Relaxed surfaces of Ta4GeC3 (P63/mmc)

Miller indices refer to the conventional cell with roughly a = 3.1 Å, c = 23.2 Å. A slab's termination, or an adsorbate's site, needn't be the most stable one. Unless it was free, the lattice is the bulk crystal's, which may come from another functional.

A (0001) slab (6 C, 2 Ge and 8 Ta atoms), relaxed in r2SCAN+rVV10 with the first 9 atoms held:
16
Lattice="3.1712 0 0 -1.5856 2.7463 0 0 0 35.8985" pbc="T T F"
Ta 0 1.831 11.881
C 0 0 13.204
Ta 1.586 0.915 14.526
C 0 1.831 15.775
Ta 0 0 16.941
Ge 1.586 0.915 18.957
Ta 0 0 20.973
C 0 1.831 22.139
Ta 1.586 0.915 23.388
Ge 0 1.831 7.174
Ta 0 0 9.443
C 1.586 0.915 10.614
C 0 0 24.703
Ta 0 1.831 26.027
C 1.586 0.915 27.31
Ta 0 0 28.451

A (10-10) slab (24 C, 8 Ge and 32 Ta atoms), relaxed in r2SCAN+rVV10 with the first 40 atoms held:
64
Lattice="3.1712 0 0 0 23.0141 0 0 0 30.4624" pbc="T T F"
Ta 1.586 1.322 12.027
Ta 1.586 10.185 12.027
C 1.586 14.078 12.027
C 1.586 20.443 12.027
C 0 2.571 12.943
C 0 8.936 12.943
Ta 0 12.829 12.943
Ge 0 17.261 12.943
Ta 0 21.692 12.943
C 1.586 0 13.858
Ta 1.586 3.738 13.858
Ta 1.586 7.769 13.858
C 1.586 11.507 13.858
Ta 1.586 15.245 13.858
Ta 1.586 19.276 13.858
Ta 0 1.322 14.773
Ge 0 5.754 14.773
Ta 0 10.185 14.773
C 0 14.078 14.773
C 0 20.443 14.773
C 1.586 2.571 15.689
C 1.586 8.936 15.689
Ta 1.586 12.829 15.689
Ge 1.586 17.261 15.689
Ta 1.586 21.692 15.689
C 0 0 16.604
Ta 0 3.738 16.604
Ta 0 7.769 16.604
C 0 11.507 16.604
Ta 0 15.245 16.604
Ta 0 19.276 16.604
Ta 1.586 1.322 17.52
Ge 1.586 5.754 17.52
Ta 1.586 10.185 17.52
C 1.586 14.078 17.52
C 1.586 20.443 17.52
C 0 2.571 18.435
C 0 8.936 18.435
Ta 0 12.829 18.435
Ta 0 21.692 18.435
Ge 0 17.261 7.538
Ta 1.586 15.235 8.541
Ta 1.586 19.286 8.541
C 0 13.982 9.217
C 0 20.54 9.217
Ge 1.586 17.261 10.16
Ta 1.586 12.834 10.344
Ta 1.586 21.687 10.344
C 0 0.086 11.058
C 0 11.421 11.058
Ta 0 15.294 11.131
Ta 0 19.227 11.131
Ta 1.586 3.787 19.331
Ta 1.586 7.72 19.331
C 1.586 11.593 19.405
C 1.586 22.928 19.405
Ta 0 1.327 20.118
Ta 0 10.18 20.118
Ge 0 5.754 20.302
C 1.586 2.474 21.245
C 1.586 9.033 21.245
Ta 0 3.728 21.922
Ta 0 7.779 21.922
Ge 1.586 5.754 22.924

A (10-11) slab (24 C, 8 Ge and 32 Ta atoms), relaxed in r2SCAN+rVV10 with the first 41 atoms held:
64
Lattice="3.1712 0 0 1.5856 23.1773 0 0 0 30.5684" pbc="T T F"
Ta 1.586 0.553 11.686
Ge 1.586 16.597 11.756
C 3.171 10.775 11.983
Ta 1.586 20.997 12.281
Ta 3.171 14.487 12.426
C 3.171 1.685 12.743
Ta 1.586 9.354 12.736
Ta 3.171 18.489 12.904
C 1.586 13.22 13.197
C 3.171 22.201 13.347
C 3.171 8.005 13.497
Ta 1.586 2.735 13.79
Ta 3.171 11.871 13.958
C 1.586 19.54 13.951
Ta 1.586 6.738 14.267
Ta 3.171 0.228 14.412
Ge 3.171 16.271 14.483
C 1.586 10.45 14.71
Ge 3.171 4.628 14.938
Ta 3.171 20.671 15.008
Ta 1.586 14.161 15.153
C 1.586 1.36 15.469
Ta 3.171 9.028 15.463
Ta 1.586 18.164 15.631
C 3.171 12.894 15.924
C 1.586 21.876 16.074
C 1.586 7.68 16.224
Ta 3.171 2.41 16.517
Ta 1.586 11.546 16.685
C 3.171 19.214 16.678
Ta 3.171 6.413 16.994
Ta 3.171 23.08 17.139
Ge 1.586 15.946 17.21
C 3.171 10.124 17.437
Ge 1.586 4.303 17.665
Ta 1.586 20.346 17.735
Ta 3.171 13.836 17.88
C 3.171 1.034 18.196
Ta 1.586 8.703 18.19
C 1.586 12.569 18.651
C 3.171 21.55 18.801
Ta 3.171 19.128 7.769
Ge 3.171 16.682 8.521
C 1.586 20.303 8.499
Ta 3.171 21.337 9.739
Ta 1.586 14.828 9.88
Ta 1.586 18.739 10.2
C 3.171 13.489 10.362
C 1.586 22.645 10.576
C 3.171 19.863 11.236
Ta 1.586 12.212 11.364
C 3.171 7.36 18.956
Ta 1.586 2.145 19.237
Ta 3.171 11.104 19.274
Ta 1.586 6.038 19.701
Ta 1.586 22.809 19.727
C 1.586 9.841 20.185
Ge 3.171 3.979 20.431
Ta 3.171 8.378 20.773
C 1.586 0.624 20.992
Ta 3.171 1.785 21.809
C 1.586 7.115 21.764
Ta 3.171 5.794 22.282
Ge 1.586 3.671 23.046

A (10-12) slab (24 C, 8 Ge and 32 Ta atoms), relaxed in r2SCAN+rVV10 with the first 38 atoms held:
64
Lattice="3.1712 0 0 0 23.6604 0 0 0 29.9919" pbc="T T F"
Ta 0 13.553 11.857
C 0 6.992 12.173
Ta 0 22.821 12.186
C 1.586 12.206 12.476
Ta 1.586 20.037 12.463
Ta 1.586 5.644 12.793
Ta 0 17.474 12.793
Ta 0 10.779 13.077
Ge 0 3.471 13.215
C 1.586 0.163 13.367
C 1.586 9.28 13.66
C 0 21.11 13.66
C 1.586 18.397 13.954
Ge 0 15.089 14.106
Ta 0 7.782 14.244
Ta 0 1.086 14.528
Ta 1.586 12.916 14.528
C 1.586 6.354 14.844
Ta 1.586 22.184 14.858
C 0 11.568 15.148
Ta 0 19.399 15.134
Ta 0 5.007 15.464
Ta 1.586 16.837 15.464
Ta 1.586 10.141 15.748
Ge 1.586 2.834 15.886
C 0 23.186 16.038
C 0 8.643 16.332
C 1.586 20.473 16.332
C 0 17.759 16.625
Ge 1.586 14.451 16.777
Ta 1.586 7.144 16.915
Ta 1.586 0.448 17.199
Ta 0 12.278 17.199
C 0 5.717 17.516
Ta 0 21.546 17.529
C 1.586 10.931 17.819
Ta 1.586 18.762 17.806
Ta 1.586 4.369 18.135
Ta 0 18.705 7.759
Ge 0 16.169 8.192
C 1.586 19.8 8.607
Ta 1.586 14.139 9.325
C 0 12.768 9.682
Ta 0 20.676 9.971
Ta 1.586 18.065 10.122
Ta 1.586 11.39 10.536
C 0 9.873 10.956
C 1.586 21.873 10.961
Ge 1.586 15.737 11.318
C 0 19.037 11.292
Ta 1.586 8.515 11.723
Ta 0 9.407 18.269
Ge 0 2.185 18.674
C 1.586 22.546 18.7
C 1.586 8.05 19.036
C 0 19.711 19.031
Ta 0 6.533 19.456
Ta 0 23.519 19.87
Ta 1.586 20.907 20.021
C 1.586 5.155 20.31
Ta 0 3.783 20.667
C 0 21.783 21.385
Ge 1.586 1.754 21.8
Ta 1.586 22.878 22.233

A (0001) slab (24 C, 8 Ge and 32 Ta atoms), relaxed in r2SCAN+rVV10:
64
Lattice="3.1712 0 0 0 10.9852 0 0 0 37.9141" pbc="T T F"
Ge 1.586 9.82 7.239
Ge 0 7.463 7.301
Ta 1.586 2.755 9.425
Ta 0 5.521 9.417
Ta 0 10.963 9.398
Ta 1.586 8.242 9.516
C 1.586 0.931 10.567
C 0 3.651 10.563
C 1.586 6.382 10.61
C 0 9.197 10.636
Ta 0 1.837 11.851
Ta 1.586 4.572 11.851
Ta 0 7.321 11.896
Ta 1.586 10.098 11.886
C 0 0.012 13.19
C 1.586 2.743 13.183
C 0 5.489 13.184
C 1.586 8.249 13.198
Ta 1.586 0.92 14.511
Ta 0 3.663 14.502
Ta 1.586 6.407 14.517
Ta 0 9.157 14.52
C 0 1.836 15.764
C 1.586 4.576 15.757
C 0 7.325 15.763
C 1.586 10.073 15.766
Ta 0 0.004 16.935
Ta 1.586 2.749 16.931
Ta 0 5.491 16.93
Ta 1.586 8.242 16.937
Ge 1.586 0.918 18.958
Ge 0 3.663 18.955
Ge 1.586 6.41 18.956
Ge 0 9.155 18.959
Ta 1.586 2.749 20.977
Ta 0 5.497 20.979
Ta 1.586 8.242 20.983
Ta 0 10.984 20.984
C 1.586 4.58 22.148
C 0 1.832 22.151
C 0 7.329 22.15
C 1.586 10.069 22.157
Ta 1.586 0.914 23.397
Ta 0 3.664 23.394
Ta 1.586 6.413 23.403
Ta 0 9.156 23.412
C 1.586 2.756 24.716
C 0 5.505 24.724
C 1.586 8.235 24.731
C 0 10.982 24.73
Ta 0 1.829 26.018
Ta 1.586 4.605 26.028
Ta 0 7.329 26.063
Ta 1.586 10.065 26.063
C 1.586 0.89 27.304
C 0 3.704 27.278
C 1.586 6.424 27.347
C 0 9.144 27.351
Ta 1.586 2.75 28.398
Ta 0 0.029 28.497
Ta 0 5.47 28.516
Ta 1.586 8.248 28.489
Ge 0 1.971 30.613
Ge 1.586 4.328 30.676
